Relaxed crystal structures

IrSiSe (P21/c), relaxed in r2SCAN:
{"group": "P2_1/c", "cell": {"a": 6.073, "b": 6.058, "c": 6.115, "beta": 112.23}, "sites": [["Ir", "4e", 0.2805, 0.0107, 0.2935], ["Si", "4e", 0.3482, 0.3616, 0.1763], ["Se", "4e", 0.1598, 0.6157, 0.3612]]}

RhSiSe (P21/c), relaxed in r2SCAN:
{"group": "P2_1/c", "cell": {"a": 6.093, "b": 6.042, "c": 6.094, "beta": 113.39}, "sites": [["Rh", "4e", 0.2805, 0.0098, 0.2904], ["Si", "4e", 0.3492, 0.3627, 0.1761], ["Se", "4e", 0.1614, 0.6155, 0.3553]]}

W2SiSe6 (Aem2), relaxed in r2SCAN:
{"group": "Aem2", "cell": {"a": 6.614, "b": 26.059, "c": 5.78}, "sites": [["W", "4c", 0.125, 0.25, 0.0005], ["W", "4c", 0.6253, 0.25, 0], ["Se", "8d", 0.1248, 0.1863, 0.3333], ["Se", "8d", 0.6248, 0.1864, 0.3328], ["Si", "4a", 0, 0, 0.7786], ["Se", "8d", 0.1886, 0.0476, 0.0287]]}

PdSiSe (Pca21), relaxed in r2SCANh:
{"group": "Pca2_1", "cell": {"a": 5.937, "b": 6.083, "c": 5.875}, "sites": [["Pd", "4a", 0.018, 0.231, 0.996], ["Si", "4a", 0.6091, 0.8756, 0.6107], ["Se", "4a", 0.3843, 0.6406, 0.3908]]}

Mo2SiSe4S2 (P21/c), relaxed in r2SCAN:
{"group": "P2_1/c", "cell": {"a": 24.518, "b": 6.477, "c": 5.699, "beta": 93.67}, "sites": [["Mo", "4e", 0.1306, 0.375, 0.119], ["Mo", "4e", 0.1304, 0.8751, 0.1187], ["S", "4e", 0.0686, 0.3747, 0.4342], ["S", "4e", 0.0686, 0.8751, 0.4343], ["Se", "4e", 0.1994, 0.3751, 0.4707], ["Se", "4e", 0.1992, 0.8747, 0.4699], ["Se", "4e", 0.3475, 0.4438, 0.2082], ["Si", "4e", 0.3984, 0.2502, 0.9721], ["Se", "4e", 0.4486, 0.0523, 0.2358]]}

Mo2SiSe2S4 (P21/c), relaxed in r2SCAN:
{"group": "P2_1/c", "cell": {"a": 24.287, "b": 6.336, "c": 5.608, "beta": 93.6}, "sites": [["Mo", "4e", 0.1337, 0.375, 0.1192], ["Mo", "4e", 0.1336, 0.8751, 0.119], ["S", "4e", 0.0698, 0.3748, 0.434], ["S", "4e", 0.0698, 0.8751, 0.4341], ["S", "4e", 0.1975, 0.375, 0.4691], ["S", "4e", 0.1974, 0.8747, 0.4684], ["Se", "4e", 0.3434, 0.4492, 0.2076], ["Si", "4e", 0.3953, 0.2501, 0.9716], ["Se", "4e", 0.4465, 0.0474, 0.2354]]}

Mo2SiTeSe3S2 (P21/c), relaxed in r2SCAN:
{"group": "P2_1/c", "cell": {"a": 24.728, "b": 6.59, "c": 5.773, "beta": 91.37}, "sites": [["Mo", "4e", 0.1276, 0.3717, 0.0986], ["Mo", "4e", 0.1282, 0.8778, 0.0933], ["S", "4e", 0.0665, 0.3751, 0.4228], ["S", "4e", 0.0686, 0.8754, 0.4221], ["Se", "4e", 0.1952, 0.3729, 0.4357], ["Te", "4e", 0.2049, 0.8786, 0.4367], ["Se", "4e", 0.3512, 0.4394, 0.2352], ["Si", "4e", 0.4013, 0.2503, 0.9901], ["Se", "4e", 0.4505, 0.0562, 0.2449]]}

Mo2SiSe4S2 (Pc), relaxed in r2SCAN:
{"group": "Pc", "cell": {"a": 24.512, "b": 6.478, "c": 5.7, "beta": 94.39}, "sites": [["Mo", "2a", 0.1297, 0.125, 0.1268], ["Mo", "2a", 0.1295, 0.6251, 0.1265], ["Mo", "2a", 0.8694, 0.1251, 0.37], ["Mo", "2a", 0.8692, 0.625, 0.3702], ["S", "2a", 0.0676, 0.1248, 0.4387], ["S", "2a", 0.0676, 0.6251, 0.4387], ["S", "2a", 0.9313, 0.1252, 0.723], ["S", "2a", 0.9313, 0.6247, 0.7229], ["Se", "2a", 0.1985, 0.1251, 0.4823], ["Se", "2a", 0.1984, 0.6247, 0.4814], ["Se", "2a", 0.8005, 0.1247, 0.6796], ["Se", "2a", 0.8004, 0.6251, 0.6803], ["Se", "2a", 0.3469, 0.1938, 0.2277], ["Si", "2a", 0.3979, 0.0002, 0.9943], ["Se", "2a", 0.4481, 0.8024, 0.2607], ["Se", "2a", 0.5509, 0.6976, 0.7946], ["Si", "2a", 0.6011, 0.5002, 0.0613], ["Se", "2a", 0.6521, 0.3062, 0.8282]]}
